Trigonal SrInGeH from first principles

This crystal was derived from SrInSnH (P3m1; itself a constructed crystal) by replacing Sn by Ge.

The geometry is from HSE06 (VASP, 520 eV cutoff) under symmetry constraints. Single-point runs followed with G0W0@HSE06 (VASP).

Computing times, on virtual CPUs of a shared Intel Xeon server
Method | k-points | One run
HSE06 (VASP) | 5×5×4 | 5.1 min on 6 CPUs
r2SCAN (VASP) | 7×7×6 | 1.8 min on 1 CPU
r2SCAN+rVV10 (VASP) | 7×7×6 | 3 min on 1 CPU
MGGAC (VASP) | 7×7×6 | 5.6 min on 1 CPU
B3PW91 (VASP) | 4×4×3 | 2.9 min on 1 CPU
G0W0@HSE06 (VASP) | 3×3×2 | 4.3 min on 8 CPUs
evGW0@r2SCAN (VASP) | 3×3×2 | 6.6 min on 4 CPUs
One run is the wall time to compute the 4-atom cell from scratch, at fixed geometry with those k-points, plus any analysis of its bands, orbitals and charges, which differs between methods. Semilocal runs correct the energies, forces and stresses of HSE06 (VASP) for a coarse k-mesh, and a single run's time leaves them out.

The G0W0@HSE06 k-mesh misses a band edge, which was reached by a step of 0.42 eV along the r2SCAN bands.

data_SrInGeH
_symmetry_space_group_name_H-M 'P3m1'
_symmetry_Int_Tables_number 156
_cell_length_a 4.439
_cell_length_b 4.439
_cell_length_c 5.154
_cell_angle_alpha 90
_cell_angle_beta 90
_cell_angle_gamma 120
loop_
_atom_site_label
_atom_site_fract_x
_atom_site_fract_y
_atom_site_fract_z
H1 0.3333 0.6667 0.0659
Sr1 0 0 0.9786
In1 0.3333 0.6667 0.4418
Ge1 0.6667 0.3333 0.578

Method | Band gap (eV) | Formation energy (eV/atom) | Volume per atom (Å³)
HSE06 | 0.95 | −0.432 | 21.99
G0W0@HSE06 | 1.07 | n/a | n/a

In HSE06 the gap is indirect; the valence edge is mainly Ge p and In p. The self-consistent evGW0@r2SCAN in the program VASP gives a band gap of 0.98 eV. All-electron LDA (VWN) in the program FLEUR disagrees on the band gap, giving 0.47 eV. LDA in the program GPAW disagrees on the band gap, giving 0.47 eV.

At 0 K, PBEsol in the program Quantum ESPRESSO finds no imaginary vibration at the zone centre.